Relaxed crystal structures

ZrB8 (P-3m1), relaxed in r2SCAN:
{"group": "P-3m1", "cell": {"a": 3.024, "c": 9.559}, "sites": [["Zr", "1a", 0, 0, 0], ["B", "2d", "1/3", "2/3", 0.1866], ["B", "2d", "1/3", "2/3", 0.4618], ["B", "2d", "1/3", "2/3", 0.6335], ["B", "2d", "1/3", "2/3", 0.8082]]}

ZrB8 (R-3m), relaxed in r2SCAN:
{"group": "R-3m", "cell": {"a": 5.219, "c": 37.221}, "sites": [["Zr", "6c", 0, 0, 0.2676], ["Zr", "6c", 0, 0, 0.1673], ["B", "18f", 0.3393, 0, 0], ["B", "18h", 0.1128, -0.1128, 0.0386], ["B", "18h", 0.2186, -0.2186, 0.0755], ["B", "36i", 0.6666, 0.6724, 0.1172], ["B", "6c", 0, 0, 0.4773]]}

ZrB8 (C2/m), relaxed in r2SCAN:
{"group": "C2/m", "cell": {"a": 9.01, "b": 5.267, "c": 25.07, "beta": 88.53}, "sites": [["Zr", "2a", 0, 0, 0], ["Zr", "4i", 0.3611, 0, 0.1681], ["Zr", "4i", 0.6762, 0, 0.3488], ["Zr", "2c", 0, 0, 0.5], ["Zr", "4i", 0.3332, 0, 0.5024], ["B", "8j", 0.7297, 0.1778, 0.03], ["B", "8j", 0.7076, 0.3378, 0.089], ["B", "8j", 0.8759, 0.1721, 0.0803], ["B", "8j", 0.5474, 0.17, 0.0764], ["B", "4i", 0.807, 0, 0.1382], ["B", "8j", 0.631, 0.1656, 0.1422], ["B", "4i", 0.9083, 0, 0.194], ["B", "8j", 0.0747, 0.1722, 0.1969], ["B", "8j", 0.0276, 0.3397, 0.2568], ["B", "8j", 0.1948, 0.1658, 0.2521], ["B", "8j", 0.8557, 0.1719, 0.2516], ["B", "4i", 0.128, 0, 0.3102], ["B", "8j", 0.9558, 0.167, 0.3117], ["B", "4i", 0.2283, 0, 0.3658], ["B", "8j", 0.3989, 0.1708, 0.3663], ["B", "8j", 0.3407, 0.3336, 0.4267], ["B", "8j", 0.5041, 0.1699, 0.4265], ["B", "8j", 0.1707, 0.1631, 0.4264]]}

Zr4B33 (P-3m1), no spin, relaxed in r2SCAN:
{"group": "P-3m1", "cell": {"a": 5.255, "c": 25.133}, "sites": [["Zr", "1a", 0, 0, 0], ["Zr", "2d", "1/3", "2/3", 0.1669], ["Zr", "2d", "2/3", "1/3", 0.35], ["Zr", "1b", 0, 0, 0.5], ["Zr", "2d", "1/3", "2/3", 0.5025], ["B", "6i", 0.5538, -0.5538, 0.0273], ["B", "12j", 0.006, 0.3333, 0.0848], ["B", "6i", 0.7798, -0.7798, 0.1425], ["B", "6i", 0.8873, -0.8873, 0.1971], ["B", "12j", 0.3394, 0.0002, 0.2546], ["B", "6i", 0.1128, -0.1128, 0.312], ["B", "6i", 0.2196, -0.2196, 0.3666], ["B", "12j", 0.6689, 0.6713, 0.4269]]}

ZrB8 (R-3m), relaxed in r2SCAN:
{"group": "R-3m", "cell": {"a": 5.241, "c": 64.441}, "sites": [["Zr", "6c", 0, 0, 0.2968], ["Zr", "6c", 0, 0, 0.0944], ["Zr", "3b", 0, 0, 0.5], ["Zr", "6c", 0, 0, 0.166], ["B", "18f", 0.3388, 0, 0], ["B", "18h", 0.1127, -0.1127, 0.0224], ["B", "18h", 0.2202, -0.2202, 0.0437], ["B", "36i", 0.6725, 0.667, 0.0664], ["B", "18h", 0.4474, -0.4474, 0.0895], ["B", "18h", 0.5539, -0.5539, 0.1109], ["B", "36i", 0.0006, 0.3368, 0.1367], ["B", "6c", 0, 0, 0.4632]]}

ZrB8 (P-3m1), relaxed in r2SCAN:
{"group": "P-3m1", "cell": {"a": 5.238, "c": 19.931}, "sites": [["Zr", "2c", 0, 0, 0.0899], ["Zr", "2d", "1/3", "2/3", 0.0889], ["Zr", "2d", "2/3", "1/3", 0.0938], ["B", "6g", 0.3344, 0, 0], ["B", "12j", 0.3316, -0.0019, 0.1818], ["B", "6i", 0.1139, -0.1139, 0.2573], ["B", "6i", 0.218, -0.218, 0.3275], ["B", "6i", 0.5216, -0.5216, 0.3809], ["B", "6i", 0.1456, -0.1456, 0.4115], ["B", "6i", 0.448, -0.448, 0.4648]]}

ZrB8 (Cm), relaxed in r2SCAN:
{"group": "Cm", "cell": {"a": 9.042, "b": 5.263, "c": 25.1, "beta": 88.69}, "sites": [["Zr", "2a", 0, 0, 0], ["Zr", "2a", 0.3188, 0, 0.1573], ["Zr", "2a", 0.7035, 0, 0.3498], ["Zr", "2a", 0.0283, 0, 0.4951], ["Zr", "2a", 0.361, 0, 0.4977], ["Zr", "2a", 0.6934, 0, 0.4927], ["Zr", "2a", 0.6758, 0, 0.8272], ["Zr", "2a", 0.3527, 0, 0.6469], ["B", "2a", 0.5507, 0, 0.0233], ["B", "4b", 0.7212, 0.1686, 0.0231], ["B", "4b", 0.659, 0.3395, 0.08], ["B", "4b", 0.8291, 0.169, 0.082], ["B", "4b", 0.49, 0.1685, 0.0813], ["B", "2a", 0.7718, 0, 0.141], ["B", "4b", 0.6028, 0.1711, 0.1389], ["B", "2a", 0.8682, 0, 0.1989], ["B", "4b", 0.047, 0.1638, 0.1937], ["B", "4b", 0.9496, 0.3348, 0.242], ["B", "4b", 0.1129, 0.1882, 0.2617], ["B", "4b", 0.7879, 0.1673, 0.2582], ["B", "4b", 0.9502, 0.192, 0.3032], ["B", "4b", 0.4196, 0.1691, 0.363], ["B", "4b", 0.366, 0.332, 0.4219], ["B", "4b", 0.5342, 0.1744, 0.4214], ["B", "4b", 0.2017, 0.1619, 0.4231], ["B", "2a", 0.4476, 0, 0.9687], ["B", "4b", 0.2784, 0.1694, 0.9685], ["B", "4b", 0.3374, 0.3395, 0.9108], ["B", "4b", 0.1678, 0.1692, 0.911], ["B", "4b", 0.5072, 0.1695, 0.911], ["B", "2a", 0.2277, 0, 0.8533], ["B", "4b", 0.3976, 0.1694, 0.8532], ["B", "2a", 0.124, 0, 0.7985], ["B", "4b", 0.9544, 0.169, 0.7985], ["B", "4b", 0.0148, 0.3396, 0.7411], ["B", "4b", 0.8449, 0.1696, 0.7408], ["B", "4b", 0.1843, 0.1692, 0.7409], ["B", "2a", 0.9044, 0, 0.6833], ["B", "4b", 0.0737, 0.1693, 0.6835], ["B", "2a", 0.8009, 0, 0.6286], ["B", "4b", 0.6301, 0.1704, 0.6287], ["B", "4b", 0.688, 0.3333, 0.5685], ["B", "4b", 0.5246, 0.1703, 0.5685], ["B", "4b", 0.8583, 0.1635, 0.5686]]}

ZrB8 (I4/mmm), relaxed in r2SCAN:
{"group": "I4/mmm", "cell": {"a": 8.104, "c": 8.089}, "sites": [["Zr", "2a", 0, 0, 0], ["Zr", "4c", 0, 0.5, 0], ["B", "16m", 0.2412, 0.2412, 0.0998], ["B", "32o", 0.0994, 0.2495, 0.2619]]}

ZrB8 (Cm), relaxed in r2SCAN:
{"group": "Cm", "cell": {"a": 9.087, "b": 5.283, "c": 24.622, "beta": 88.06}, "sites": [["Zr", "2a", 0, 0, 0], ["Zr", "2a", 0.326, 0, 0.1654], ["Zr", "2a", 0.7172, 0, 0.3383], ["Zr", "2a", 0.042, 0, 0.489], ["Zr", "2a", 0.3767, 0, 0.4915], ["Zr", "2a", 0.7096, 0, 0.4864], ["Zr", "2a", 0.6804, 0, 0.828], ["Zr", "2a", 0.3625, 0, 0.6427], ["B", "2a", 0.5521, 0, 0.0265], ["B", "4b", 0.7187, 0.1718, 0.0271], ["B", "4b", 0.6656, 0.3382, 0.0889], ["B", "4b", 0.8346, 0.1682, 0.0829], ["B", "4b", 0.4956, 0.1715, 0.0854], ["B", "2a", 0.7715, 0, 0.1408], ["B", "4b", 0.5988, 0.1647, 0.1475], ["B", "2a", 0.89, 0, 0.1906], ["B", "4b", 0.038, 0.1805, 0.2066], ["B", "4b", 0.1944, 0.167, 0.2521], ["B", "4b", 0.851, 0.1666, 0.247], ["B", "2a", 0.1535, 0, 0.3082], ["B", "4b", 1.008, 0.181, 0.2909], ["B", "2a", 0.2736, 0, 0.3572], ["B", "4b", 0.4469, 0.1659, 0.3501], ["B", "4b", 0.3842, 0.3322, 0.412], ["B", "4b", 0.5475, 0.1704, 0.414], ["B", "4b", 0.2135, 0.1629, 0.417], ["B", "2a", 0.4473, 0, 0.9713], ["B", "4b", 0.2772, 0.1681, 0.9714], ["B", "4b", 0.3398, 0.3395, 0.9129], ["B", "4b", 0.1702, 0.1696, 0.9123], ["B", "4b", 0.5093, 0.1694, 0.9125], ["B", "2a", 0.2315, 0, 0.8535], ["B", "4b", 0.401, 0.1694, 0.8538], ["B", "2a", 0.1288, 0, 0.7979], ["B", "4b", 0.9596, 0.1687, 0.798], ["B", "4b", 0.021, 0.3394, 0.7394], ["B", "4b", 0.8513, 0.1693, 0.7393], ["B", "4b", 0.1908, 0.1693, 0.7392], ["B", "2a", 0.9132, 0, 0.6806], ["B", "4b", 0.0824, 0.1689, 0.6806], ["B", "2a", 0.8113, 0, 0.6249], ["B", "4b", 0.6407, 0.1701, 0.625], ["B", "4b", 0.7004, 0.3335, 0.5635], ["B", "4b", 0.5373, 0.1698, 0.5635], ["B", "4b", 0.8706, 0.1634, 0.5635]]}

ZrB6 (R-3m), no spin, relaxed in r2SCAN:
{"group": "R-3m", "cell": {"a": 5.289, "c": 36.866}, "sites": [["Zr", "6c", 0, 0, 0.2684], ["Zr", "6c", 0, 0, 0.1682], ["Zr", "3b", 0, 0, 0.5], ["B", "18f", 0.3392, 0, 0], ["B", "18h", 0.1124, -0.1124, 0.0391], ["B", "18h", 0.2195, -0.2195, 0.0763], ["B", "36i", 0.6704, 0.6722, 0.1172]]}

ZrB8 (P-1), relaxed in r2SCAN:
{"group": "P-1", "cell": {"a": 5.666, "b": 7.748, "c": 7.873, "alpha": 62.16, "beta": 77.64, "gamma": 85.42}, "sites": [["Zr", "2i", 0.1099, 0.162, 0.1553], ["Zr", "2i", 0.3157, 0.3902, 0.3328], ["B", "2i", -0.0029, 0.5254, 0.0975], ["B", "2i", 0.0048, 0.8863, 0.1007], ["B", "2i", 0.0608, 0.1793, 0.6529], ["B", "2i", 0.0986, 0.5994, 0.4779], ["B", "2i", 0.1223, 0.0415, 0.5239], ["B", "2i", 0.1847, 0.6221, 0.6759], ["B", "2i", 0.212, 0.7102, 0.0571], ["B", "2i", 0.2266, 0.7945, 0.2369], ["B", "2i", 0.2926, 0.2192, 0.7541], ["B", "2i", 0.3042, 0.4042, 0.8289], ["B", "2i", 0.3154, 0.84, 0.6314], ["B", "2i", 0.3627, 0.4769, 0.583], ["B", "2i", 0.412, 0.0427, 0.4068], ["B", "2i", 0.4348, 0.8393, 0.8322], ["B", "2i", 0.4653, 0.9272, 0.2225], ["B", "2i", 0.4834, 0.3863, 0.9927]]}
